Relaxed crystal structures

BiTeS4 (P4/nmm), relaxed in r2SCAN+rVV10:
{"group": "P4/nmm", "origin": 2, "cell": {"a": 7.477, "c": 5.126}, "sites": [["Bi", "2a", 0.75, 0.25, 0], ["Te", "2c", 0.25, 0.25, 0.2507], ["S", "8j", -0.0005, -0.0005, 0.7345]]}

BiTeS4 (C2/m), relaxed in r2SCAN+rVV10:
{"group": "C2/m", "cell": {"a": 14.315, "b": 3.919, "c": 11.112, "beta": 98.13}, "sites": [["Bi", "4i", 0.1084, 0, 0.8857], ["Te", "4i", 0.7047, 0, 0.6314], ["S", "4i", 0.4682, 0, 0.9071], ["S", "4i", 0.741, 0, 0.8614], ["S", "4i", 0.0721, 0, 0.6476], ["S", "4i", 0.3303, 0, 0.6244]]}

BiTeS4 (P1), relaxed in r2SCAN+rVV10:
{"group": "P1", "cell": {"a": 8.089, "b": 8.027, "c": 23.215, "alpha": 87.4, "beta": 90.74, "gamma": 120.16}, "sites": [["Bi", "1a", 0.1667, 0.3333, 0.076], ["Bi", "1a", 0.6662, 0.3324, 0.0763], ["Bi", "1a", 0.1671, 0.8337, 0.076], ["Bi", "1a", 0.6665, 0.8333, 0.0763], ["Bi", "1a", 0.3386, 0.1882, 0.9162], ["Bi", "1a", 0.8384, 0.188, 0.9148], ["Bi", "1a", 0.3378, 0.6876, 0.9154], ["Bi", "1a", 0.8357, 0.6869, 0.9162], ["Te", "1a", -0.003, -0.0238, 0.2686], ["Te", "1a", 0.5044, -0.0248, 0.2677], ["Te", "1a", -0.0028, 0.4803, 0.2664], ["Te", "1a", 0.5006, 0.4764, 0.2693], ["Te", "1a", 0.1733, 0.2812, 0.3486], ["Te", "1a", 0.6827, 0.3168, 0.3488], ["Te", "1a", 0.1616, 0.7933, 0.3488], ["Te", "1a", 0.6495, 0.8146, 0.3544], ["S", "1a", 0.0033, 0.0103, -0.0034], ["S", "1a", 0.5018, 0.0118, -0.004], ["S", "1a", 0.0043, 0.5088, -0.0039], ["S", "1a", 0.4983, 0.5102, -0.0035], ["S", "1a", 0.3338, 0.1564, 0.1381], ["S", "1a", 0.8304, 0.1586, 0.138], ["S", "1a", 0.3309, 0.6568, 0.1382], ["S", "1a", 0.8304, 0.6598, 0.138], ["S", "1a", 0.1746, 0.3648, 0.854], ["S", "1a", 0.6753, 0.3632, 0.8548], ["S", "1a", 0.1669, 0.8614, 0.8556], ["S", "1a", 0.6733, 0.8612, 0.8531], ["S", "1a", 0.3075, 0.1235, 0.4105], ["S", "1a", 0.8148, 0.1117, 0.4122], ["S", "1a", 0.3411, 0.6534, 0.413], ["S", "1a", 0.8522, 0.6045, 0.4118], ["S", "1a", 0.6463, 0.3098, 0.5595], ["S", "1a", 0.5531, 0.4795, 0.5181], ["S", "1a", 0.3493, 0.4842, 0.5686], ["S", "1a", 0.0878, 0.3006, 0.5341], ["S", "1a", 0.9652, 0.0448, 0.5824], ["S", "1a", 0.027, 0.8524, 0.5463], ["S", "1a", 0.2665, 0.8724, 0.5842], ["S", "1a", 0.4995, 0.0342, 0.5306], ["S", "1a", 0.0282, 0.4848, 0.6803], ["S", "1a", 0.9506, 0.6672, 0.7153], ["S", "1a", 0.7081, 0.6332, 0.6756], ["S", "1a", 0.4794, 0.4679, 0.7303], ["S", "1a", 0.3358, 0.1914, 0.702], ["S", "1a", 0.44, 1.0282, 0.7411], ["S", "1a", 0.6515, 1.0379, 0.6909], ["S", "1a", 0.9073, 0.2274, 0.7276]]}

BiTeS2 (R3m), no spin, relaxed in r2SCAN+rVV10:
{"group": "R3m", "cell": {"a": 4.01, "c": 46.934}, "sites": [["S", "3a", 0, 0, 0], ["Bi", "3a", 0, 0, 0.3637], ["S", "3a", 0, 0, 0.7374], ["Bi", "3a", 0, 0, 0.1099], ["S", "3a", 0, 0, 0.4742], ["Te", "3a", 0, 0, 0.8719], ["Te", "3a", 0, 0, 0.2455], ["S", "3a", 0, 0, 0.6091]]}

BiTeS4 (P-1), relaxed in r2SCAN+rVV10:
{"group": "P-1", "cell": {"a": 7.952, "b": 8.028, "c": 25.735, "alpha": 92.39, "beta": 82.34, "gamma": 120.58}, "sites": [["Bi", "2i", 0.1299, 0.3243, 0.0727], ["Bi", "2i", 0.6273, 0.3227, 0.0734], ["Bi", "2i", 0.1284, 0.8246, 0.0739], ["Bi", "2i", 0.6283, 0.8241, 0.0742], ["Te", "2i", -0.1365, -0.1121, 0.2478], ["Te", "2i", 0.3973, -0.028, 0.2314], ["Te", "2i", 0.2677, 0.4131, 0.2704], ["Te", "2i", 0.5082, 0.2835, 0.2951], ["S", "1a", 0, 0, 0], ["S", "1d", 0.5, 0, 0], ["S", "1c", 0, 0.5, 0], ["S", "1e", 0.5, 0.5, 0], ["S", "2i", 0.2654, 0.1527, 0.1299], ["S", "2i", 0.7685, 0.1515, 0.131], ["S", "2i", 0.2661, 0.65, 0.1308], ["S", "2i", 0.7632, 0.6475, 0.1311], ["S", "2i", -0.0496, 0.1473, 0.3084], ["S", "2i", 0.0586, 0.7566, 0.2708], ["S", "2i", 0.9131, 0.5138, 0.3867], ["S", "2i", 0.8371, 0.7136, 0.4143], ["S", "2i", 0.5818, 0.6505, 0.3853], ["S", "2i", 0.3489, 0.5058, 0.4441], ["S", "2i", 0.2071, 0.2146, 0.4305], ["S", "2i", 0.3176, 0.0893, 0.4729], ["S", "2i", 0.539, 0.0708, 0.4262], ["S", "2i", 0.807, 0.2956, 0.4427]]}

BiTeS4 (P1), relaxed in r2SCAN+rVV10:
{"group": "P1", "cell": {"a": 8.067, "b": 7.993, "c": 23.769, "alpha": 85.13, "beta": 91.34, "gamma": 120}, "sites": [["Bi", "1a", 0.1667, 0.3333, 0.075], ["Bi", "1a", 0.6667, 0.3328, 0.0751], ["Bi", "1a", 0.1656, 0.8308, 0.076], ["Bi", "1a", 0.6651, 0.8307, 0.0763], ["Bi", "1a", 0.342, 0.2078, 0.9185], ["Bi", "1a", 0.8424, 0.2075, 0.9172], ["Bi", "1a", 0.3423, 0.7085, 0.9177], ["Bi", "1a", 0.8403, 0.7071, 0.9189], ["Te", "1a", -0.0074, 0.9657, 0.2535], ["Te", "1a", 0.4944, 0.9642, 0.2533], ["Te", "1a", 0.3217, 0.1017, 0.413], ["Te", "1a", 0.8224, 0.0965, 0.4138], ["Te", "1a", 0.1658, 0.2953, 0.3394], ["Te", "1a", 0.6668, 0.2976, 0.3387], ["Te", "1a", 0.1481, 0.7656, 0.3272], ["Te", "1a", 0.6487, 0.7675, 0.3274], ["S", "1a", 0.0049, 0.0186, 0.9973], ["S", "1a", 0.5042, 0.0188, 0.9966], ["S", "1a", 0.0056, 0.5207, 0.9966], ["S", "1a", 0.5008, 0.5212, 0.997], ["S", "1a", 0.331, 0.1509, 0.1362], ["S", "1a", 0.829, 0.1516, 0.1361], ["S", "1a", 0.3281, 0.6456, 0.1366], ["S", "1a", 0.8277, 0.6457, 0.1365], ["S", "1a", 0.1819, 0.393, 0.8571], ["S", "1a", 0.6814, 0.3911, 0.8583], ["S", "1a", 0.1727, 0.8905, 0.8585], ["S", "1a", 0.679, 0.8901, 0.8567], ["S", "1a", -0.0029, 0.4741, 0.2709], ["S", "1a", 0.5007, 0.4722, 0.2715], ["S", "1a", 0.3168, 0.5917, 0.3949], ["S", "1a", 0.8232, 0.5903, 0.3945], ["S", "1a", 0.6849, 0.3546, 0.5658], ["S", "1a", 0.597, 0.5202, 0.5172], ["S", "1a", 0.3957, 0.5429, 0.5623], ["S", "1a", 0.1323, 0.3499, 0.5325], ["S", "1a", 1.0102, 0.103, 0.587], ["S", "1a", 0.0656, 0.8996, 0.5577], ["S", "1a", 0.3024, 0.917, 0.5973], ["S", "1a", 0.5391, 0.0729, 0.5444], ["S", "1a", 0.0473, 0.4942, 0.6844], ["S", "1a", 0.9847, 0.688, 0.7168], ["S", "1a", 0.7504, 0.6762, 0.6772], ["S", "1a", 0.5154, 0.5172, 0.7302], ["S", "1a", 0.3665, 0.2415, 0.7044], ["S", "1a", 0.4547, 0.0658, 0.7471], ["S", "1a", 0.6591, 0.0559, 0.7001], ["S", "1a", 0.9187, 0.2364, 0.7341]]}

Bi2Te2S (R-3m), no spin, relaxed in r2SCAN+rVV10:
{"group": "R-3m", "cell": {"a": 4.256, "c": 30.539}, "sites": [["S", "3a", 0, 0, 0], ["Bi", "6c", 0, 0, 0.3901], ["Te", "6c", 0, 0, 0.2185]]}

BiTeS4 (P1), relaxed in r2SCAN+rVV10:
{"group": "P1", "cell": {"a": 8.008, "b": 8.081, "c": 24.631, "alpha": 96.11, "beta": 84.66, "gamma": 119.88}, "sites": [["Bi", "1a", 0.1667, 0.3333, 0.0756], ["Bi", "1a", 0.6661, 0.3342, 0.0768], ["Bi", "1a", 0.1649, 0.8328, 0.0771], ["Bi", "1a", 0.6649, 0.8321, 0.0777], ["Bi", "1a", 0.3609, 0.1321, 0.9242], ["Bi", "1a", 0.8586, 0.1317, 0.9246], ["Bi", "1a", 0.3614, 0.6336, 0.9255], ["Bi", "1a", 0.8596, 0.6328, 0.9246], ["Te", "1a", 0.0761, 0.8054, 0.3457], ["Te", "1a", 0.3061, 0.7473, 0.4077], ["Te", "1a", 0.8312, 0.8247, 0.4284], ["Te", "1a", 0.7623, 0.2618, 0.4126], ["Te", "1a", 0.4338, 0.3603, 0.3437], ["Te", "1a", 0.6573, 0.3279, 0.2575], ["Te", "1a", 0.1535, 0.3733, 0.2904], ["Te", "1a", 0.6723, 0.8765, 0.2918], ["S", "1a", 0.01, -0.023, 0.0006], ["S", "1a", 0.5116, -0.0186, 0.0014], ["S", "1a", 0.0147, 0.4837, 0.0005], ["S", "1a", 0.5152, 0.487, 0.0007], ["S", "1a", 0.3234, 0.1797, 0.135], ["S", "1a", 0.8266, 0.1859, 0.1342], ["S", "1a", 0.3181, 0.6726, 0.135], ["S", "1a", 0.8215, 0.6791, 0.1363], ["S", "1a", 0.2015, 0.2846, 0.8671], ["S", "1a", 0.7022, 0.2824, 0.8649], ["S", "1a", 0.2035, 0.7871, 0.867], ["S", "1a", 0.7061, 0.7873, 0.8669], ["S", "1a", 0.4661, 1.0566, 0.4602], ["S", "1a", 0.965, 1.1645, 0.451], ["S", "1a", 0.496, 0.9833, 0.2438], ["S", "1a", 0.9822, 1.049, 0.2457], ["S", "1a", 0.7009, 0.692, 0.5892], ["S", "1a", 0.5803, 0.8164, 0.5498], ["S", "1a", 0.3313, 0.782, 0.592], ["S", "1a", 0.097, 0.5466, 0.5589], ["S", "1a", 0.0117, 0.323, 0.6072], ["S", "1a", 0.1244, 0.1539, 0.5732], ["S", "1a", 0.3811, 0.2392, 0.6074], ["S", "1a", 0.6011, 0.4175, 0.5559], ["S", "1a", 0.0768, 0.9084, 0.6986], ["S", "1a", -0.0285, 1.0785, 0.7369], ["S", "1a", 0.7196, 1.0127, 0.7024], ["S", "1a", 0.494, 0.8459, 0.754], ["S", "1a", 0.3717, 0.5646, 0.724], ["S", "1a", 0.4986, 0.4309, 0.7557], ["S", "1a", 0.7273, 0.4548, 0.705], ["S", "1a", -0.0242, 0.6652, 0.7395]]}

BiTeS4 (P1), relaxed in r2SCAN+rVV10:
{"group": "P1", "cell": {"a": 6.959, "b": 6.995, "c": 47.563, "alpha": 91.42, "beta": 88.19, "gamma": 119.87}, "sites": [["Bi", "1a", 0, 0, 0.1855], ["Bi", "1a", 0.3327, 0.6655, 0.1855], ["Bi", "1a", 0.6673, 0.3328, 0.1853], ["Bi", "1a", 0.6553, 0.0063, 0.2636], ["Bi", "1a", -0.0131, 0.6725, 0.2637], ["Bi", "1a", 0.3213, 0.338, 0.2637], ["Bi", "1a", 0.0595, -0.0312, 0.8052], ["Bi", "1a", 0.3923, 0.636, 0.8051], ["Bi", "1a", 0.7266, 0.3032, 0.805], ["Bi", "1a", 0.4058, -0.0365, 0.7267], ["Bi", "1a", 0.0713, 0.2971, 0.7269], ["Bi", "1a", 0.7372, 0.6292, 0.7269], ["Te", "1a", 0.6947, -0.019, 0.0289], ["Te", "1a", 0.0323, 0.661, 0.0289], ["Te", "1a", 0.3524, 0.3185, 0.0289], ["Te", "1a", 0.0218, -0.0101, 0.0677], ["Te", "1a", 0.355, 0.6566, 0.0683], ["Te", "1a", 0.688, 0.3234, 0.0703], ["Te", "1a", 0.3748, -0.0159, 0.9616], ["Te", "1a", 0.0325, 0.3218, 0.9616], ["Te", "1a", 0.6948, 0.6416, 0.9616], ["Te", "1a", 0.0397, -0.0204, 0.9201], ["Te", "1a", 0.3726, 0.6464, 0.9222], ["Te", "1a", 0.7059, 0.3132, 0.9228], ["S", "1a", 0.3609, 0.001, 0.0985], ["S", "1a", 0.0061, 0.3298, 0.0985], ["S", "1a", 0.6775, 0.6465, 0.0985], ["S", "1a", 0.6722, -0.0036, 0.1554], ["S", "1a", 0.0057, 0.6649, 0.1554], ["S", "1a", 0.3363, 0.3298, 0.1554], ["S", "1a", 0.3284, 0.0031, 0.2247], ["S", "1a", -0.0062, 0.3364, 0.2242], ["S", "1a", 0.66, 0.6682, 0.2247], ["S", "1a", -0.0168, 0.0051, 0.2938], ["S", "1a", 0.3194, 0.6772, 0.2931], ["S", "1a", 0.6475, 0.3414, 0.2937], ["S", "1a", 0.7208, -0.0272, 0.892], ["S", "1a", 0.0493, 0.656, 0.892], ["S", "1a", 0.3658, 0.3012, 0.892], ["S", "1a", 0.3893, -0.0281, 0.8351], ["S", "1a", 0.0543, 0.3064, 0.8351], ["S", "1a", 0.7208, 0.6368, 0.8351], ["S", "1a", 0.7327, -0.0341, 0.7658], ["S", "1a", 0.066, 0.6341, 0.7662], ["S", "1a", 0.3975, 0.2985, 0.7659], ["S", "1a", 0.0751, -0.0372, 0.6973], ["S", "1a", 0.412, 0.6271, 0.6968], ["S", "1a", 0.7406, 0.292, 0.6967], ["S", "1a", 0.4305, 0.9121, 0.4047], ["S", "1a", 0.5937, 0.7489, 0.4156], ["S", "1a", 0.3672, 0.4339, 0.427], ["S", "1a", 0.2942, 0.2504, 0.3906], ["S", "1a", 0.9746, 0.164, 0.3812], ["S", "1a", -0.022, 0.3421, 0.3475], ["S", "1a", 0.0205, 0.6426, 0.3606], ["S", "1a", 0.3575, 0.8542, 0.3624], ["S", "1a", 0.3462, 0.0438, 0.5178], ["S", "1a", 0.4575, 0.8349, 0.5289], ["S", "1a", 0.1918, 0.5233, 0.5349], ["S", "1a", 0.1169, 0.3598, 0.497], ["S", "1a", 0.8502, 0.3677, 0.4804], ["S", "1a", 0.9589, 0.5829, 0.4476], ["S", "1a", 1.0191, 0.8847, 0.4628], ["S", "1a", 0.3449, 0.0481, 0.4744], ["S", "1a", 0.2516, 0.1453, 0.6272], ["S", "1a", 0.3575, -0.0778, 0.6322], ["S", "1a", 0.0816, 0.6271, 0.6424], ["S", "1a", 0.9532, 0.4502, 0.6062], ["S", "1a", 0.7081, 0.5035, 0.5919], ["S", "1a", 0.828, 0.7133, 0.5585], ["S", "1a", 0.8967, 0.0153, 0.5744], ["S", "1a", 0.2256, 0.1759, 0.5846]]}

BiTeS4 (C2), relaxed in r2SCAN+rVV10:
{"group": "C2", "cell": {"a": 28.634, "b": 4.168, "c": 5.606, "beta": 103.09}, "sites": [["Bi", "4c", 0.2008, 0.45, 0.6247], ["Te", "4c", 0.1267, 0.9325, 0.977], ["S", "4c", 0.2685, 0.996, 0.7747], ["S", "4c", 0.1352, 0.996, 0.4117], ["S", "4c", 0.0543, 0.2579, 0.8371], ["S", "4c", -0.0003, -0.0495, 0.6841]]}

BiTeS4 (C2), no spin, relaxed in r2SCAN+rVV10:
{"group": "C2", "cell": {"a": 28.311, "b": 4.076, "c": 5.521, "beta": 100.91}, "sites": [["Bi", "4c", 0.1986, 0.45, 0.6244], ["Te", "4c", 0.067, 0.3768, 0.8466], ["S", "4c", 0.2655, 0.9731, 0.7713], ["S", "4c", 0.134, 0.9676, 0.381], ["S", "4c", 0.1332, 0.9919, 0.0063], ["S", "4c", 0.0011, 0.9887, 0.6884]]}

BiTeS4 (P-1), relaxed in r2SCAN:
{"group": "P-1", "cell": {"a": 8.027, "b": 8.076, "c": 27.612, "alpha": 93.02, "beta": 80.38, "gamma": 120.42}, "sites": [["Bi", "2i", 0.1212, 0.3224, 0.0685], ["Bi", "2i", 0.6195, 0.322, 0.069], ["Bi", "2i", 0.1204, 0.8232, 0.0693], ["Bi", "2i", 0.6202, 0.8227, 0.0692], ["Te", "2i", -0.1684, -0.1413, 0.245], ["Te", "2i", 0.3622, -0.0507, 0.2265], ["Te", "2i", 0.2264, 0.3691, 0.2757], ["Te", "2i", 0.4541, 0.2261, 0.2952], ["S", "1a", 0, 0, 0], ["S", "1d", 0.5, 0, 0], ["S", "1c", 0, 0.5, 0], ["S", "1e", 0.5, 0.5, 0], ["S", "2i", 0.2515, 0.1493, 0.1215], ["S", "2i", 0.7528, 0.148, 0.1219], ["S", "2i", 0.2524, 0.6478, 0.1219], ["S", "2i", 0.7506, 0.647, 0.1221], ["S", "2i", -0.0948, 0.0982, 0.3063], ["S", "2i", 0.024, 0.7222, 0.2612], ["S", "2i", 0.8893, 0.4926, 0.3803], ["S", "2i", 0.8163, 0.6949, 0.4054], ["S", "2i", 0.555, 0.6239, 0.384], ["S", "2i", 0.3339, 0.4918, 0.4432], ["S", "2i", 0.1966, 0.1998, 0.4355], ["S", "2i", 0.3167, 0.089, 0.4746], ["S", "2i", 0.5292, 0.0612, 0.4281], ["S", "2i", 0.7999, 0.2907, 0.4358]]}

BiTeS4 (C2), relaxed in r2SCAN+rVV10:
{"group": "C2", "cell": {"a": 14.037, "b": 4.005, "c": 11.265, "beta": 109.55}, "sites": [["Bi", "4c", 0.1565, 0, 0.0759], ["Te", "4c", 0.0834, 0.5967, 0.3563], ["S", "4c", 0.0026, 0.5205, 0.1388], ["S", "4c", 0.045, 0.9991, 0.5946], ["S", "4c", 0.2057, 0.008, 0.3449], ["S", "4c", 0.2123, 0.0033, 0.8592]]}
